Relaxed structures: Fm-3m BaTe(100) on I4/mcm Ba3SiO5(001)

2 cells of BaTe(100) on 1 of Ba3SiO5(001), with [010] along [100]; the film is strained by +3.3% and +3.3% in the plane and −0.8% along its normal. The learned potential PET-MAD placed the film on the substrate, for up to three pairs of terminations. DFT then relaxed up to 6 Å on each side of the interface, with the rest of the substrate held and the rest of the film rigid, and the same atoms of each slab alone.

The interface (36 Ba, 40 O, 8 Si and 12 Te atoms), relaxed in r2SCAN+rVV10:
96
Lattice="7.2517 0 0 0 7.2517 0 0 0 56" pbc="T T F"
Ba 6.087 1.927 6.628
Ba 1.157 5.317 6.624
O 7.238 7.24 6.565
O 0.989 2.771 8.241
O 6.267 4.454 8.224
O 4.512 1.065 8.332
O 2.743 6.19 8.319
Si 0.001 3.621 9.226
Si 3.626 7.249 9.203
Ba 0.002 0.002 9.349
Ba 3.626 3.628 9.298
O 2.65 0.859 10.236
O 6.375 2.658 10.236
O 0.876 4.599 10.224
O 4.601 6.378 10.23
O 0 0 12.038
Ba 4.944 1.318 12.038
Ba 1.318 2.308 12.038
O 3.626 3.626 12.038
Ba 5.934 4.944 12.038
Ba 2.308 5.934 12.038
O 2.697 0.929 13.864
O 6.323 2.697 13.864
O 0.929 4.555 13.864
O 4.555 6.323 13.864
Ba 0 0 14.848
Si 3.626 0 14.848
Si 0 3.626 14.848
Ba 3.626 3.626 14.848
O 4.555 0.929 15.832
O 0.929 2.697 15.832
O 6.323 4.555 15.832
O 2.697 6.323 15.832
O 0 0 17.659
Ba 2.308 1.318 17.659
Ba 5.934 2.308 17.659
O 3.626 3.626 17.659
Ba 1.318 4.944 17.659
Ba 4.944 5.934 17.659
O 4.555 0.929 19.485
O 0.929 2.697 19.485
O 6.323 4.555 19.485
O 2.697 6.323 19.485
Ba 0 0 20.469
Si 3.626 0 20.469
Si 0 3.626 20.469
Ba 3.626 3.626 20.469
O 2.697 0.929 21.453
O 6.323 2.697 21.453
O 0.929 4.555 21.453
O 4.555 6.323 21.453
O 0.008 0.002 23.349
Ba 4.934 1.307 23.285
Ba 1.299 2.314 23.316
O 3.618 3.628 23.339
Ba 5.965 4.927 23.289
Ba 2.316 5.947 23.291
O 4.611 6.368 25.046
O 2.684 0.863 25.134
O 6.302 2.724 25.055
O 0.931 4.529 25.094
Ba 3.624 3.656 25.938
Ba 7.234 7.246 26.001
Si 7.233 3.612 26.109
Si 3.675 7.218 26.103
O 0.924 2.588 26.963
O 6.26 4.608 26.969
O 4.561 0.937 27.081
O 2.852 6.203 27.083
Ba 2.521 1.652 28.673
Ba 4.826 5.48 28.819
O 3.486 3.658 29.558
Te 3.223 0.228 31.941
Ba 3.169 3.869 31.935
Te 6.814 4.007 31.973
Ba 6.832 0.354 32.21
Ba 3.219 0.278 35.511
Te 6.845 0.31 35.539
Ba 6.837 3.936 35.49
Te 3.216 3.901 35.554
Te 3.219 0.291 39.008
Ba 6.845 0.291 39.008
Ba 3.219 3.917 39.008
Te 6.845 3.917 39.008
Ba 3.219 0.291 42.492
Te 6.845 0.291 42.492
Te 3.219 3.917 42.492
Ba 6.845 3.917 42.492
Te 3.218 0.293 45.967
Ba 6.85 0.294 45.989
Ba 3.224 3.92 45.989
Te 6.844 3.918 45.967
Ba 3.221 0.291 49.355
Te 6.847 0.292 49.436
Te 3.221 3.918 49.436
Ba 6.847 3.917 49.355

The strained slab of Fm-3m BaTe(100) alone (12 Ba and 12 Te atoms), relaxed in r2SCAN+rVV10:
24
Lattice="7.2517 0 0 0 7.2517 0 0 0 30.72" pbc="T T F"
Te 3.234 0.265 6.673
Te 6.859 3.896 6.67
Ba 6.862 0.266 6.753
Ba 3.234 3.889 6.755
Ba 3.234 0.268 10.121
Te 6.857 0.272 10.144
Te 3.234 3.897 10.145
Ba 6.857 3.896 10.12
Te 3.229 0.27 13.622
Ba 6.855 0.27 13.622
Ba 3.229 3.896 13.622
Te 6.855 3.896 13.622
Ba 3.229 0.27 17.105
Te 6.855 0.27 17.105
Te 3.229 3.896 17.105
Ba 6.855 3.896 17.105
Te 3.229 0.272 20.581
Ba 6.861 0.274 20.603
Ba 3.235 3.9 20.603
Te 6.855 3.898 20.581
Ba 3.232 0.27 23.968
Te 6.858 0.272 24.05
Te 3.232 3.898 24.05
Ba 6.858 3.896 23.968
